Relaxed structures: P312 SrGeTeO6(11-20) on R-3m LiCoO2(10-14)

1 cell of SrGeTeO6(11-20) on 3 of LiCoO2(10-14), with [0001] along [20-2-1]; the film is strained by +4.5% and −4.2% in the plane and +0.6% along its normal. The learned potential PET-MAD placed the film on the substrate, for up to three pairs of terminations. DFT then relaxed up to 6 Å on each side of the interface, with the rest of the substrate held and the rest of the film rigid, and the same atoms of each slab alone.

The interface (27 Co, 8 Ge, 27 Li, 102 O, 8 Sr and 8 Te atoms), relaxed in r2SCAN+rVV10:
180
Lattice="0 5.641 0 -8.4092 0 0 0 0 51.2" pbc="T T F"
Li -8.408 0.209 6.875
Li -5.605 0.209 6.875
Li -2.802 0.209 6.875
O -7.006 1.705 6.876
O -4.203 1.705 6.876
O -1.399 1.705 6.876
Co -8.408 2.945 6.98
Co -5.605 2.945 6.98
Co -2.802 2.945 6.98
O -7.006 4.269 6.994
O -4.203 4.269 6.994
O -1.4 4.269 6.994
O -5.606 3.083 8.806
O -2.803 3.083 8.806
O 0 3.083 8.806
Li -7.01 1.497 8.883
Li -4.207 1.497 8.883
Li -1.404 1.497 8.883
Co -7.008 4.366 8.913
Co -4.205 4.366 8.913
Co -1.401 4.366 8.913
O -5.606 0.011 9.008
O -2.803 0.011 9.008
O 0.001 0.011 9.008
O -7.008 4.445 10.84
O -4.205 4.445 10.84
O -1.401 4.445 10.84
Co -5.606 0.104 10.916
Co -2.803 0.104 10.916
Co 0 0.104 10.916
Li -5.606 2.925 10.916
Li -2.803 2.925 10.916
Li 0 2.925 10.916
O -7.008 1.405 10.993
O -4.205 1.405 10.993
O -1.401 1.405 10.993
O -5.606 0.197 12.828
O -2.803 0.197 12.828
O 0 0.197 12.828
Co -7.008 1.497 12.905
Co -4.205 1.497 12.905
Co -1.401 1.497 12.905
Li -7.008 4.318 12.905
Li -4.205 4.318 12.905
Li -1.401 4.318 12.905
O -5.606 2.798 12.982
O -2.803 2.798 12.982
O 0 2.798 12.982
O -7.008 1.59 14.816
O -4.205 1.59 14.816
O -1.401 1.59 14.816
Li -5.606 0.07 14.893
Li -2.803 0.07 14.893
Li 0 0.07 14.893
Co -5.606 2.89 14.893
Co -2.803 2.89 14.893
Co 0 2.89 14.893
O -7.008 4.191 14.97
O -4.205 4.191 14.97
O -1.401 4.191 14.97
O -5.606 2.983 16.804
O -2.803 2.983 16.804
O 0 2.983 16.804
Li -7.008 1.462 16.881
Li -4.205 1.462 16.881
Li -1.401 1.462 16.881
Co -7.008 4.283 16.881
Co -4.205 4.283 16.881
Co -1.401 4.283 16.881
O -5.606 5.584 16.958
O -2.803 5.584 16.958
O 0 5.584 16.958
Li -5.602 2.83 18.841
O -7.006 4.373 18.788
O -4.207 4.374 18.79
O -1.401 4.378 18.789
Co -8.407 0.034 18.868
Co -5.605 0.034 18.874
Co -2.805 0.033 18.869
O -1.401 1.33 18.947
Li -2.802 2.846 18.88
Li -0.004 2.843 18.868
O -7.002 1.336 18.953
O -4.21 1.334 18.951
O -8.395 0.119 20.773
O -5.606 0.111 20.788
O -2.814 0.121 20.775
Li -6.989 4.216 20.778
Li -4.218 4.213 20.82
Co -6.999 1.418 20.878
Co -4.209 1.419 20.876
Co -1.403 1.419 20.858
Li -1.409 4.19 20.89
O -8.394 2.721 20.972
O -5.606 2.748 21.037
O -2.815 2.719 20.957
O -4.209 1.466 22.744
O -1.397 1.47 22.737
Li -0.078 5.537 22.742
O -7.001 1.458 22.751
Li -2.759 5.498 22.767
Co -2.785 2.762 22.914
Co -0.025 2.755 22.9
O -1.395 4.071 22.894
Co -5.597 2.701 22.96
Li -5.555 0.023 23.138
O -7.029 4.086 23.298
O -4.196 4.067 23.281
O -2.827 2.596 24.736
O -0.001 2.584 24.741
O -5.602 2.481 24.865
Ge -4.106 3.688 25.229
Te -7.058 3.726 25.312
O -5.563 4.912 25.536
Sr -1.46 1.1 25.876
O -8.129 5.047 26.218
O -3.111 5.002 26.2
O -4.095 2.884 27.025
O -7.129 2.944 27.07
O -1.375 2.992 27.357
Sr -5.627 1.046 27.591
Ge -8.375 4.08 27.902
Te -2.872 4.058 27.882
O -1.408 5.271 28.323
O -7.199 5.175 28.844
O -4.077 5.177 28.856
O -8.317 3.048 29.498
O -2.92 3.076 29.537
O -5.575 2.955 29.857
Sr -1.422 1.258 30.45
Te -7.035 4.08 30.461
Ge -4.189 4.082 30.458
O -5.598 5.16 31.089
O -8.289 5.18 31.44
O -3.017 5.189 31.436
O -4.058 2.998 32.031
O -7.171 3.006 32.056
O -1.371 2.955 32.405
Sr -5.627 1.258 32.998
Ge -8.393 4.082 33.006
Te -2.831 4.08 33.009
O -1.393 5.16 33.637
O -7.222 5.189 33.984
O -4.085 5.18 33.988
O -8.262 2.998 34.579
O -2.966 3.006 34.604
O -5.575 2.955 34.953
Sr -1.422 1.258 35.546
Te -7.035 4.08 35.557
Ge -4.189 4.082 35.554
O -5.598 5.16 36.185
O -8.289 5.18 36.536
O -3.017 5.189 36.532
O -4.058 2.998 37.127
O -7.171 3.006 37.152
O -1.371 2.955 37.501
Sr -5.627 1.258 38.094
Ge -8.393 4.082 38.102
Te -2.831 4.08 38.105
O -1.393 5.16 38.733
O -7.114 5.08 39.032
O -4.16 5.09 39.062
O -8.29 2.978 39.702
O -2.974 3.007 39.749
O -5.595 2.881 40.227
Te -7.065 4.069 40.685
Ge -4.192 4.074 40.658
Sr -1.418 1.631 41.156
O -5.597 5.143 41.322
O -3.021 5.352 41.443
O -8.286 5.334 41.496
O -7.407 3.137 42.347
O -3.817 3.15 42.338
Sr -5.725 1.271 43.101
Te -2.839 4.629 43.191
Ge -8.367 4.693 43.24
O -1.347 3.423 43.368
O -1.435 0.261 43.496
O -7.159 5.367 44.191
O -4.113 5.28 44.29

The strained slab of P312 SrGeTeO6(11-20) alone (8 Ge, 48 O, 8 Sr and 8 Te atoms), relaxed in r2SCAN+rVV10:
72
Lattice="0 5.641 0 -8.4092 0 0 0 0 33.6" pbc="T T F"
O -8.304 2.901 6.804
O -2.953 2.838 6.9
O -5.635 2.292 7.595
O -5.554 4.766 7.758
Sr -1.524 1.262 7.948
Te -7.034 3.549 7.9
Ge -4.161 3.499 7.855
O -8.021 5.009 8.752
O -3.196 5.048 8.764
O -7.229 2.806 9.632
O -4.078 2.851 9.594
O -1.397 3.018 9.76
Sr -5.612 0.922 9.978
Ge -8.393 4.077 10.425
Te -2.851 4.097 10.404
O -1.381 5.267 10.864
O -7.167 5.134 11.339
O -4.08 5.177 11.386
O -8.35 3.057 12.02
O -2.896 3.089 12.043
O -5.575 2.944 12.374
Sr -1.422 1.248 12.967
Te -7.035 4.07 12.978
Ge -4.189 4.071 12.975
O -5.597 5.149 13.606
O -8.289 5.169 13.957
O -3.017 5.178 13.953
O -4.057 2.988 14.548
O -7.171 2.995 14.573
O -1.37 2.944 14.922
Sr -5.626 1.248 15.515
Ge -8.393 4.071 15.523
Te -2.831 4.07 15.526
O -1.393 5.149 16.154
O -7.222 5.178 16.501
O -4.085 5.169 16.505
O -8.262 2.988 17.096
O -2.966 2.995 17.121
O -5.575 2.944 17.47
Sr -1.422 1.248 18.062
Te -7.035 4.07 18.074
Ge -4.189 4.071 18.071
O -5.597 5.149 18.702
O -3.017 5.178 19.049
O -8.289 5.169 19.052
O -4.057 2.988 19.644
O -7.171 2.995 19.669
O -1.37 2.944 20.017
Sr -5.626 1.248 20.61
Ge -8.393 4.071 20.619
Te -2.831 4.07 20.622
O -1.393 5.149 21.25
O -7.114 5.069 21.549
O -4.16 5.079 21.579
O -8.29 2.967 22.219
O -2.974 2.997 22.265
O -5.594 2.87 22.743
Te -7.064 4.058 23.202
Ge -4.192 4.063 23.175
Sr -1.417 1.62 23.673
O -5.596 5.132 23.839
O -8.286 5.323 24.013
O -3.021 5.341 23.959
O -7.407 3.126 24.864
O -3.817 3.139 24.854
Sr -5.725 1.26 25.618
Te -2.839 4.619 25.708
Ge -8.367 4.682 25.756
O -1.347 3.412 25.885
O -1.435 0.25 26.012
O -7.159 5.356 26.707
O -4.113 5.269 26.807
